Relaxed crystal structures

LaHf2F11 (Ibam), relaxed in r2SCAN+rVV10:
{"group": "Ibam", "cell": {"a": 7.743, "b": 10.068, "c": 11.074}, "sites": [["La", "4a", 0, 0, 0.25], ["Hf", "8j", 0.1312, 0.3199, 0], ["F", "4d", 0.5, 0, 0], ["F", "8j", 0.1317, 0.7196, 0], ["F", "16k", 0.1027, 0.189, 0.1364], ["F", "16k", 0.2378, 0.0756, 0.3732]]}

Mg2NF (I41/amd), relaxed in r2SCAN+rVV10:
{"group": "I4_1/amd", "origin": 2, "cell": {"a": 4.167, "c": 9.999}, "sites": [["Mg", "8e", 0, 0.25, 0.088], ["N", "4a", 0, 0.75, 0.125], ["F", "4b", 0, 0.25, 0.375]]}

Ca2BiF (P4/nmm), relaxed in r2SCAN+rVV10:
{"group": "P4/nmm", "origin": 2, "cell": {"a": 4.651, "c": 8.821}, "sites": [["Ca", "2b", 0.75, 0.25, 0.5], ["Ca", "2c", 0.25, 0.25, 0.1498], ["Bi", "2c", 0.25, 0.25, 0.7838], ["F", "2c", 0.25, 0.25, 0.4175]]}

SnS2O6F2 (P21/c), relaxed in r2SCAN+rVV10:
{"group": "P2_1/c", "cell": {"a": 5.161, "b": 9.409, "c": 13.729, "beta": 111.14}, "sites": [["Sn", "4e", 0.011, 0.1982, 0.1669], ["S", "4e", 0.1571, 0.1855, 0.9302], ["S", "4e", 0.4556, 0.0066, 0.6885], ["O", "4e", -0.026, 0.0654, 0.9005], ["O", "4e", 0.1113, 0.2052, 0.3512], ["O", "4e", 0.2022, 0.2435, 0.033], ["O", "4e", 0.2454, 0.0886, 0.7116], ["O", "4e", 0.3236, 0.584, 0.8259], ["O", "4e", 0.461, 0.1168, 0.2421], ["F", "4e", 0.2925, 0.5617, 0.0795], ["F", "4e", 0.4531, 0.1251, 0.9425]]}

SnS2O6F2 (P21/c), relaxed in PBE0:
{"group": "P2_1/c", "cell": {"a": 5.632, "b": 9.733, "c": 14.1, "beta": 110.17}, "sites": [["Sn", "4e", 0.051, 0.197, 0.1752], ["S", "4e", 0.1773, 0.1843, 0.9363], ["S", "4e", 0.4796, 0.0233, 0.6943], ["O", "4e", 0.0436, 0.0585, 0.9038], ["O", "4e", 0.1374, 0.2113, 0.3598], ["O", "4e", 0.1683, 0.2386, 0.0306], ["O", "4e", 0.2915, 0.1035, 0.7188], ["O", "4e", 0.3255, 0.5976, 0.8254], ["O", "4e", 0.4367, 0.0921, 0.2361], ["F", "4e", 0.3258, 0.5475, 0.0934], ["F", "4e", 0.4626, 0.1457, 0.9634]]}

(NO2)TaF6 (Cmmm), relaxed in r2SCAN+rVV10:
{"group": "Cmmm", "cell": {"a": 6.783, "b": 6.893, "c": 5.568}, "sites": [["Ta", "2a", 0, 0, 0], ["N", "2c", 0.5, 0, 0.5], ["O", "4j", 0, 0.3384, 0.5], ["F", "4i", 0, 0.2753, 0], ["F", "8o", 0.1959, 0, 0.2462]]}
